Relaxed point defects in WN2 (P6422)

Each is one defect in a periodic cell, named by the atoms that it adds and removes. Nearby atoms may have rearranged, and its site needn't be the most stable one. Unless it was free, the lattice is the bulk crystal's, which may come from another functional.

One N vacancy (N47W24), relaxed in r2SCAN:
71
Lattice="5.8071 10.0582 0 5.8071 -10.0582 0 0 0 -12.7828" pbc="T T T"
W 5.872 -5.025 -12.706
W 8.86 0.091 -12.692
N 6.936 -3.827 -11.802
N 1.864 -1.071 -11.748
N 4.044 1.025 -11.747
N 4.678 3.936 -11.743
N 6.819 6.082 -11.715
N 7.777 -0.939 -11.611
N 10.059 1.079 -11.608
N 5.004 -6.098 -11.427
W 4.321 2.488 -10.667
W 7.246 7.546 -10.672
W 7.294 -2.435 -10.637
W 4.571 -7.581 -10.477
N 2.714 2.77 -9.731
N 2.904 -2.904 -9.62
N 8.71 -2.904 -9.554
N 5.807 -2.1 -9.587
N 5.807 2.22 -9.587
N 5.807 7.96 -9.587
N 8.901 2.77 -9.443
W 7.044 -7.581 -8.697
W 4.32 -2.435 -8.537
W 7.294 2.488 -8.507
W 4.368 7.546 -8.503
N 6.61 -6.098 -7.747
N 3.837 -0.939 -7.564
N 1.555 1.079 -7.567
N 4.796 6.082 -7.459
N 4.678 -3.827 -7.372
N 9.75 -1.071 -7.426
N 7.571 1.025 -7.427
N 6.936 3.936 -7.431
W 5.742 -5.025 -6.468
W 2.755 0.091 -6.482
W 8.658 -0.029 -6.36
W 5.863 5.024 -6.384
N 3.82 1.182 -5.45
N 4.723 -6.106 -5.378
N 6.916 -4.083 -5.409
N 7.605 -1.131 -5.317
N 1.845 -1.03 -5.348
N 9.701 1.048 -5.281
N 4.824 3.979 -5.276
N 6.902 6.119 -5.33
W 7.257 -2.624 -4.293
W 1.462 -2.488 -4.261
W 4.365 2.508 -4.268
W 10.141 2.527 -4.263
N 5.807 -7.877 -3.196
N 2.893 -2.913 -3.175
N 8.721 -2.913 -3.216
N 5.807 -2.322 -3.196
N 5.807 2.023 -3.196
N 2.926 2.932 -3.194
N 8.688 2.932 -3.198
N 5.807 7.93 -3.196
W 4.357 -2.624 -2.098
W 10.152 -2.488 -2.13
W 1.473 2.527 -2.129
W 7.25 2.508 -2.124
N 4.009 -1.131 -1.074
N 1.913 1.048 -1.11
N 6.79 3.979 -1.116
N 4.712 6.119 -1.061
N 6.891 -6.106 -1.014
N 4.699 -4.083 -0.982
N 9.769 -1.03 -1.043
N 7.795 1.182 -0.941
W 2.956 -0.029 -0.031
W 5.751 5.024 -0.007
